Relaxed structures: Mo(110) on ZnO(11−20) (wurtzite structure)

The metal film is strained to fit the substrate, and the learned potential PET-MAD placed it. DFT then relaxed the substrate's upper half and the film's two nearest planes, with the rest of the film rigid.

The substrate's slab alone (36 O and 36 Zn atoms), relaxed in r2SCAN+rVV10:
72
Lattice="-5.5862 0 0 0 -15.5865 0 0 0 27.7433" pbc="T T F"
O -1.825 -14.929 5.5
O -3.763 -12.332 5.501
O -1.825 -9.733 5.5
O -3.763 -7.137 5.501
O -1.825 -4.538 5.5
O -3.763 -1.941 5.501
Zn -2.074 -13.102 5.732
Zn -3.511 -10.505 5.737
Zn -2.074 -7.907 5.732
Zn -3.511 -5.309 5.737
Zn -2.074 -2.711 5.732
Zn -3.511 -0.114 5.737
Zn -0.907 -15.564 7.08
O -4.639 -14.938 7.119
Zn -4.68 -12.966 7.082
O -0.948 -12.341 7.118
Zn -0.907 -10.369 7.08
O -4.639 -9.743 7.119
Zn -4.68 -7.77 7.082
O -0.948 -7.146 7.118
Zn -0.907 -5.173 7.08
O -4.639 -4.547 7.119
Zn -4.68 -2.575 7.082
O -0.948 -1.95 7.118
O -1.862 -14.962 8.748
Zn -1.862 -12.991 8.748
O -3.724 -12.364 8.748
Zn -3.724 -10.393 8.748
O -1.862 -9.767 8.748
Zn -1.862 -7.795 8.748
O -3.724 -7.169 8.748
Zn -3.724 -5.197 8.748
O -1.862 -4.571 8.748
Zn -1.862 -2.6 8.748
O -3.724 -1.973 8.748
Zn -3.724 -0.002 8.748
Zn -4.667 -12.998 10.336
Zn -0.919 -10.4 10.335
Zn -4.667 -7.803 10.336
Zn -0.919 -5.205 10.335
Zn -4.667 -2.607 10.336
Zn -0.919 -0.009 10.335
O -4.639 -14.972 10.368
O -0.946 -12.374 10.367
O -4.639 -9.776 10.368
O -0.946 -7.179 10.367
O -4.639 -4.581 10.368
O -0.946 -1.983 10.367
O -1.837 -14.962 11.972
Zn -1.897 -12.994 12.016
O -3.746 -12.365 11.971
Zn -3.688 -10.396 12.016
O -1.837 -9.767 11.972
Zn -1.897 -7.798 12.016
O -3.746 -7.169 11.971
Zn -3.688 -5.201 12.016
O -1.837 -4.571 11.972
Zn -1.897 -2.603 12.016
O -3.746 -1.974 11.971
Zn -3.688 -0.005 12.016
Zn -4.866 -13.132 13.357
Zn -0.717 -10.534 13.357
Zn -4.866 -7.937 13.357
Zn -0.717 -5.339 13.357
Zn -4.866 -2.741 13.357
Zn -0.717 -0.143 13.357
O -4.613 -14.958 13.593
O -0.97 -12.36 13.592
O -4.613 -9.763 13.593
O -0.97 -7.165 13.592
O -4.613 -4.567 13.593
O -0.97 -1.969 13.592

The strained film alone (48 Mo atoms), relaxed in r2SCAN+rVV10:
48
Lattice="-5.5862 0 0 0 -15.5865 0 0 0 27.7433" pbc="T T F"
Mo -2.953 -13.629 15.777
Mo -0.16 -13.629 15.777
Mo -3.884 -11.031 15.777
Mo -1.091 -11.031 15.777
Mo -4.815 -8.434 15.777
Mo -2.022 -8.434 15.777
Mo -2.953 -5.836 15.777
Mo -0.16 -5.836 15.777
Mo -3.884 -3.238 15.777
Mo -1.091 -3.238 15.777
Mo -4.815 -0.64 15.777
Mo -2.022 -0.64 15.777
Mo -3.884 -14.926 17.855
Mo -1.091 -14.926 17.855
Mo -4.815 -12.328 17.855
Mo -2.022 -12.328 17.855
Mo -2.953 -9.73 17.855
Mo -0.16 -9.73 17.855
Mo -3.884 -7.133 17.855
Mo -1.091 -7.133 17.855
Mo -4.815 -4.535 17.855
Mo -2.022 -4.535 17.855
Mo -2.953 -1.937 17.855
Mo -0.16 -1.937 17.855
Mo -2.951 -13.627 20.052
Mo -0.158 -13.627 20.052
Mo -3.882 -11.029 20.052
Mo -1.089 -11.029 20.052
Mo -4.813 -8.431 20.052
Mo -2.02 -8.431 20.052
Mo -2.951 -5.834 20.052
Mo -0.158 -5.834 20.052
Mo -3.882 -3.236 20.052
Mo -1.089 -3.236 20.052
Mo -4.813 -0.638 20.052
Mo -2.02 -0.638 20.052
Mo -3.882 -14.926 22.274
Mo -1.089 -14.926 22.274
Mo -4.813 -12.328 22.274
Mo -2.02 -12.328 22.274
Mo -2.951 -9.73 22.274
Mo -0.158 -9.73 22.274
Mo -3.882 -7.133 22.274
Mo -1.089 -7.133 22.274
Mo -4.813 -4.535 22.274
Mo -2.02 -4.535 22.274
Mo -2.951 -1.937 22.274
Mo -0.158 -1.937 22.274
